Relaxed point defects in SiS2 (I-42d)

Each is one defect in a periodic cell, named by the atoms that it adds and removes. Nearby atoms may have rearranged, and its site needn't be the most stable one. Unless it was free, the lattice is the bulk crystal's, which may come from another functional.

Pt in place of one Si atom (PtS32Si15), loosely relaxed in r2SCAN:
48
Lattice="-11.111 0 0 0 -11.111 0 -5.5555 -5.5555 8.6937" pbc="T T T"
Si -5.561 -5.557 0.041
Si -5.55 -11.106 0.064
S -9.973 -9.661 0.952
S -1.146 -1.441 0.958
S -6.762 -6.959 1.122
S -1.252 -6.884 1.096
S -9.877 -4.24 1.101
S -4.353 -4.169 1.127
S -4.357 -9.74 1.187
S -6.746 -1.384 1.16
Si -11.163 -8.33 2.109
Si -11.071 -2.782 2.103
Si -5.557 -8.327 2.237
Si -5.55 -2.782 2.23
S -9.708 -12.648 3.175
S -12.503 -9.572 3.203
S -9.705 -7.168 3.175
S -12.528 -3.945 3.173
S -4.17 -12.703 3.345
S -4.148 -7.125 3.302
S -6.95 -3.981 3.304
S -6.935 -9.519 3.354
Si -8.384 -13.869 4.32
Si -13.843 -8.352 4.336
Si -8.355 -8.309 4.384
Si -13.874 -2.807 4.389
S -9.671 -4.142 5.316
S -7.179 -12.505 5.442
S -3.945 -9.732 5.431
S -12.559 -6.985 5.357
S -12.656 -12.54 5.476
S -9.571 -9.697 5.462
S -7.205 -6.838 5.458
S -3.911 -4.281 5.463
Si -13.877 -11.133 6.531
Si -8.356 -11.091 6.534
Si -13.76 -5.663 6.536
Si -8.46 -5.431 6.511
S -12.445 -15.47 7.613
S -15.298 -12.336 7.58
S -9.719 -12.303 7.644
S -12.502 -9.921 7.633
S -6.927 -9.886 7.572
S -9.736 -6.732 7.631
S -7.276 -15.241 7.698
S -14.927 -6.935 7.758
Pt -5.573 -5.544 8.318
Si -5.564 -11.114 8.671

Pt in place of one Si atom (PtS32Si15, charge +2), loosely relaxed in r2SCAN:
48
Lattice="-11.111 0 0 0 -11.111 0 -5.5555 -5.5555 8.6937" pbc="T T T"
Si -5.564 -11.114 0.022
Si -5.573 -5.569 0.002
S -9.864 -9.546 1.017
S -1.22 -1.542 1.044
S -4.334 -9.762 1.125
S -6.763 -6.97 1.096
S -1.237 -6.933 1.081
S -9.867 -4.212 1.083
S -4.381 -4.172 1.092
S -6.802 -1.38 1.086
Si -5.536 -8.329 2.185
Si -11.146 -8.249 2.234
Si -11.068 -2.874 2.214
Si -5.592 -2.787 2.167
S -4.189 -12.681 3.247
S -9.674 -7.098 3.247
S -12.571 -4.024 3.193
S -9.746 -12.677 3.251
S -12.448 -9.562 3.271
S -6.921 -9.54 3.289
S -4.128 -7.13 3.26
S -6.965 -3.991 3.283
Si -8.334 -13.865 4.349
Si -13.883 -8.37 4.341
Si -2.811 -2.784 4.328
Si -8.312 -8.34 4.37
S -12.686 -12.546 5.417
S -3.985 -9.753 5.417
S -9.549 -9.713 5.433
S -7.126 -6.905 5.443
S -3.987 -4.222 5.408
S -7.132 -12.502 5.459
S -12.628 -7.012 5.457
S -9.587 -4.104 5.469
Si -13.888 -11.148 6.506
Si -8.347 -11.094 6.542
Si -8.434 -5.583 6.472
Si -13.781 -5.523 6.454
S -12.455 -15.425 7.591
S -15.311 -12.353 7.576
S -9.715 -12.318 7.622
S -12.513 -9.933 7.594
S -6.93 -9.881 7.601
S -15.09 -6.787 7.648
S -9.733 -6.793 7.631
S -7.098 -15.415 7.66
Si -5.558 -11.118 8.67
Pt -16.655 -5.545 8.678

Pt in place of one Si atom (PtS32Si15, charge +4), loosely relaxed in r2SCAN:
48
Lattice="-11.111 0 0 0 -11.111 0 -5.5555 -5.5555 8.6937" pbc="T T T"
Pt -11.157 -11.086 0.738
S -4.341 -9.697 1.009
S -6.787 -6.924 1.026
S -4.332 -4.204 1.008
S -6.756 -1.41 1.018
S -1.277 -6.931 1.061
S -9.877 -4.202 1.063
S -9.773 -9.436 1.318
S -1.349 -1.61 1.487
Si -5.575 -8.308 2.082
Si -5.518 -2.804 2.065
Si -11.149 -8.078 2.334
Si -11.074 -3.045 2.371
S -4.014 -12.718 3.089
S -7.041 -9.525 3.119
S -9.749 -12.766 3.331
S -4.209 -7.135 3.253
S -6.847 -3.963 3.284
S -12.418 -9.453 3.363
S -9.746 -6.905 3.407
S -12.435 -4.224 3.483
Si -8.389 -8.325 4.275
Si -13.819 -2.811 4.302
Si -8.175 -13.817 4.363
Si -2.906 -8.393 4.359
S -4.082 -9.874 5.328
S -7.067 -6.99 5.309
S -4.05 -4.134 5.323
S -12.661 -12.545 5.428
S -7.033 -12.314 5.356
S -9.577 -9.681 5.401
S -12.892 -7.094 5.695
S -9.291 -3.994 5.71
Si -8.303 -5.699 6.429
Si -13.926 -5.432 6.444
Si -13.921 -11.163 6.486
Si -8.334 -11.032 6.517
S -4.873 -6.338 7.379
S -6.279 -4.78 7.35
S -9.706 -12.302 7.535
S -15.351 -12.37 7.578
S -12.556 -9.922 7.556
S -6.945 -9.824 7.625
S -12.597 -15.439 7.65
S -9.626 -6.781 7.651
Si -11.129 -11.117 8.617
Si -5.595 -11.102 8.673
Si -11.108 -5.549 8.661

Pt in place of one Si atom (PtS32Si15, charge -2), loosely relaxed in r2SCAN:
48
Lattice="-11.111 0 0 0 -11.111 0 -5.5555 -5.5555 8.6937" pbc="T T T"
Si -5.541 -11.123 0.065
S -9.748 -9.385 0.789
S -1.357 -1.721 0.834
S -6.744 -6.961 1.071
S -1.195 -6.878 1.059
S -9.918 -4.24 1.072
S -4.352 -4.179 1.093
S -4.355 -9.76 1.211
S -6.735 -1.389 1.192
Si -10.987 -8.295 2.022
Si -11.235 -2.835 2.049
Si -5.547 -8.32 2.217
Si -5.547 -2.807 2.228
S -9.798 -12.736 3.147
S -12.42 -9.51 3.121
S -6.959 -9.466 3.329
S -9.732 -7.063 3.285
S -4.126 -7.109 3.252
S -12.489 -4.069 3.312
S -6.963 -4.015 3.268
S -4.149 -12.776 3.352
Si -13.766 -8.317 4.264
Si -8.432 -2.806 4.282
Si -8.354 -8.237 4.391
Si -13.864 -2.896 4.417
S -7.202 -12.521 5.343
S -3.89 -9.705 5.333
S -12.654 -12.536 5.428
S -9.563 -9.705 5.405
S -12.585 -6.944 5.369
S -9.599 -4.187 5.383
S -7.164 -6.887 5.531
S -3.934 -4.263 5.553
Si -13.859 -11.106 6.457
Si -8.349 -11.112 6.454
Si -13.818 -5.692 6.638
Si -8.366 -5.446 6.64
S -15.287 -12.293 7.482
S -6.919 -9.916 7.471
S -12.408 -15.481 7.609
S -9.706 -12.311 7.599
S -12.488 -9.91 7.595
S -9.775 -6.761 7.611
S -7.253 -15.322 7.856
S -14.914 -6.932 7.865
Si -5.556 -11.108 8.612
Si -11.103 -11.114 8.684
Pt -16.644 -5.579 8.682

Pt in place of one Si atom (PtS32Si15, charge -4), loosely relaxed in r2SCAN:
48
Lattice="-11.111 0 0 0 -11.111 0 -5.5555 -5.5555 8.6937" pbc="T T T"
S -6.714 -6.959 1.033
S -4.342 -4.165 1.05
S -10.061 -9.848 1.131
S -4.334 -9.754 1.134
S -1.194 -6.947 1.133
S -9.944 -4.232 1.065
S -1.481 -1.631 1.207
S -6.745 -1.384 1.154
Si -11.041 -8.42 2.146
Si -11.239 -2.826 2.13
Si -5.539 -8.353 2.177
Si -5.564 -2.804 2.191
S -9.754 -12.783 3.185
S -7.008 -9.473 3.212
S -6.941 -4.029 3.238
S -4.165 -12.792 3.334
S -12.544 -9.533 3.252
S -9.768 -7.089 3.297
S -4.184 -7.139 3.287
S -12.423 -4.113 3.393
Si -8.408 -2.86 4.331
Si -13.846 -8.321 4.367
Si -8.324 -8.2 4.376
Si -13.849 -2.912 4.383
S -7.209 -12.364 5.165
S -12.592 -6.949 5.332
S -12.686 -12.524 5.428
S -9.543 -9.66 5.426
S -3.976 -9.725 5.445
S -7.087 -6.935 5.472
S -9.474 -4.269 5.457
S -3.9 -4.261 5.49
Si -8.329 -11.089 6.425
Si -13.905 -11.144 6.497
Si -13.865 -5.732 6.621
Si -7.975 -5.343 6.83
S -6.716 -14.76 7.07
S -6.919 -9.951 7.546
S -12.469 -15.505 7.628
S -15.282 -12.366 7.571
S -9.679 -12.316 7.563
S -12.497 -9.931 7.581
S -15.13 -6.857 7.643
S -9.753 -6.714 7.557
Pt -6.497 -16.481 8.587
Si -11.077 -11.115 8.648
Si -5.57 -11.171 8.689
Si -11.077 -5.598 8.674

Pt in place of one Si atom (PtS32Si15, charge -3, atomic moments summing to 0.7 μB), loosely relaxed in r2SCAN:
48
Lattice="-11.111 0 0 0 -11.111 0 -5.5555 -5.5555 8.6937" pbc="T T T"
Si -0.024 -5.614 0.003
S -6.732 -6.946 1.044
S -4.333 -4.173 1.042
S -4.347 -9.725 1.111
S -1.201 -6.961 1.13
S -9.935 -4.251 1.09
S -6.728 -1.397 1.091
S -9.964 -9.79 1.196
S -1.404 -1.655 1.177
Si -11.028 -8.393 2.17
Si -5.553 -8.333 2.178
Si -11.208 -2.858 2.162
Si -5.547 -2.8 2.167
S -9.749 -12.777 3.2
S -7.007 -9.484 3.202
S -6.926 -4.008 3.233
S -4.143 -12.763 3.288
S -12.523 -9.525 3.282
S -9.794 -7.06 3.34
S -4.176 -7.133 3.281
S -12.432 -4.115 3.421
Si -8.342 -8.222 4.347
Si -8.391 -2.848 4.33
Si -13.879 -8.341 4.372
Si -13.857 -2.878 4.373
S -7.192 -12.381 5.211
S -12.692 -12.52 5.434
S -9.544 -9.661 5.425
S -4.004 -9.747 5.437
S -7.058 -6.964 5.414
S -9.448 -4.281 5.439
S -12.698 -6.974 5.47
S -3.964 -4.206 5.471
Si -8.334 -11.086 6.436
Si -13.918 -11.145 6.505
Si -13.981 -5.669 6.627
Si -7.94 -5.419 6.745
S -6.741 -14.825 7.13
S -12.513 -15.516 7.622
S -15.288 -12.364 7.587
S -9.7 -12.313 7.552
S -12.51 -9.932 7.585
S -6.926 -9.946 7.56
S -15.368 -6.797 7.617
S -9.639 -6.676 7.612
Pt -6.228 -5.505 8.435
Si -11.087 -11.115 8.651
Si -11.068 -5.574 8.66

Pt in place of one Si atom (PtS32Si15, charge -1, atomic moments summing to 0.7 μB), loosely relaxed in r2SCAN:
48
Lattice="-11.111 0 0 0 -11.111 0 -5.5555 -5.5555 8.6937" pbc="T T T"
Si -5.551 -5.562 0.005
Si -5.54 -11.122 0.072
S -9.833 -9.54 0.892
S -1.261 -1.559 0.917
S -6.747 -6.965 1.088
S -1.212 -6.889 1.06
S -9.903 -4.237 1.07
S -4.352 -4.18 1.104
S -4.354 -9.757 1.21
S -6.735 -1.39 1.189
Si -11.057 -8.305 2.062
Si -11.163 -2.818 2.075
Si -5.547 -8.323 2.228
Si -5.547 -2.807 2.232
S -12.445 -9.54 3.147
S -9.759 -12.701 3.153
S -9.72 -7.09 3.239
S -12.499 -4.039 3.249
S -4.151 -12.757 3.349
S -6.949 -9.483 3.342
S -4.128 -7.115 3.274
S -6.959 -4.01 3.286
Si -13.792 -8.338 4.288
Si -8.41 -2.788 4.295
Si -8.355 -8.258 4.384
Si -13.861 -2.873 4.397
S -12.651 -12.554 5.445
S -7.195 -12.508 5.376
S -9.566 -9.693 5.425
S -3.902 -9.731 5.363
S -12.56 -6.974 5.359
S -9.635 -4.165 5.354
S -7.183 -6.856 5.498
S -3.911 -4.288 5.513
Si -13.86 -11.132 6.484
Si -8.353 -11.097 6.482
Si -13.771 -5.687 6.589
Si -8.418 -5.441 6.581
S -15.292 -12.323 7.518
S -6.921 -9.898 7.512
S -12.414 -15.481 7.613
S -9.707 -12.309 7.61
S -12.496 -9.921 7.606
S -9.757 -6.758 7.625
S -7.277 -15.283 7.783
S -14.89 -6.947 7.817
Pt -5.539 -5.564 8.45
Si -5.557 -11.113 8.624

Pt in place of one Si atom (PtS32Si15, charge +1, atomic moments summing to 0.7 μB), loosely relaxed in r2SCAN:
48
Lattice="-11.111 0 0 0 -11.111 0 -5.5555 -5.5555 8.6937" pbc="T T T"
Si -5.556 -11.104 0.047
Si -5.567 -5.56 0.03
S -9.898 -9.618 0.977
S -1.204 -1.47 0.981
S -6.756 -6.968 1.116
S -1.242 -6.915 1.074
S -9.884 -4.211 1.077
S -4.374 -4.16 1.116
S -6.781 -1.37 1.125
S -4.336 -9.749 1.153
Si -11.146 -8.301 2.148
Si -11.082 -2.805 2.137
Si -5.53 -8.324 2.217
Si -5.585 -2.778 2.204
S -12.571 -3.959 3.15
S -9.742 -12.648 3.201
S -12.462 -9.571 3.227
S -9.661 -7.153 3.166
S -4.206 -12.683 3.315
S -6.892 -9.53 3.345
S -4.115 -7.119 3.273
S -6.98 -3.982 3.282
Si -8.389 -13.87 4.323
Si -13.838 -8.35 4.331
Si -8.323 -8.33 4.37
Si -2.797 -2.783 4.357
S -12.672 -12.537 5.442
S -7.176 -12.522 5.449
S -9.563 -9.706 5.433
S -3.945 -9.721 5.424
S -12.563 -6.979 5.379
S -3.942 -4.253 5.439
S -9.665 -4.143 5.352
S -7.174 -6.865 5.451
Si -13.877 -11.132 6.518
Si -8.36 -11.095 6.529
Si -13.744 -5.588 6.486
Si -8.477 -5.506 6.475
S -12.442 -15.436 7.604
S -15.3 -12.337 7.571
S -9.723 -12.306 7.633
S -12.505 -9.923 7.62
S -6.935 -9.886 7.573
S -9.744 -6.764 7.631
S -7.205 -15.325 7.661
S -14.986 -6.859 7.697
Pt -5.557 -5.537 8.473
Si -5.564 -11.113 8.659

Pt in place of one Si atom (PtS32Si15, charge +3, atomic moments summing to 0.6 μB), loosely relaxed in r2SCAN:
48
Lattice="-11.111 0 0 0 -11.111 0 -5.5555 -5.5555 8.6937" pbc="T T T"
S -4.337 -4.141 0.902
S -6.754 -1.326 0.93
S -4.332 -9.655 1.025
S -1.165 -7.182 0.996
S -6.756 -6.866 0.973
Pt -10.882 -11.48 1.243
S -9.979 -4.334 1.151
S -1.475 -1.894 1.191
S -9.58 -9.522 1.434
Si -5.537 -2.755 1.961
Si -5.543 -8.223 2.053
Si -11.351 -3.226 2.309
Si -11.023 -8.196 2.397
S -4.076 -12.728 3.071
S -7.051 -9.393 3.124
S -6.974 -3.913 3.065
S -10.091 -12.781 3.21
S -4.157 -7.085 3.221
S -12.399 -9.459 3.446
S -9.752 -6.858 3.45
S -12.62 -4.347 3.534
Si -8.17 -13.75 4.235
Si -2.86 -2.869 4.322
Si -2.886 -8.352 4.38
Si -8.341 -8.168 4.366
S -7.067 -12.203 5.123
S -4.102 -9.821 5.321
S -12.751 -12.585 5.365
S -6.958 -6.874 5.374
S -4.19 -4.128 5.426
S -9.519 -9.547 5.469
S -12.944 -7.036 5.748
S -9.199 -3.901 5.673
Si -13.951 -11.153 6.431
Si -8.322 -11.025 6.435
Si -8.146 -5.562 6.518
Si -14.002 -5.388 6.532
S -9.706 -12.288 7.441
S -12.549 -9.909 7.458
S -12.565 -15.343 7.578
S -15.266 -12.406 7.554
S -6.895 -9.947 7.606
S -9.632 -6.637 7.561
S -15.811 -6.348 7.648
S -6.161 -15.981 7.892
Si -11.115 -11.08 8.516
Si -11.107 -16.552 8.602
Si -5.565 -11.253 8.648
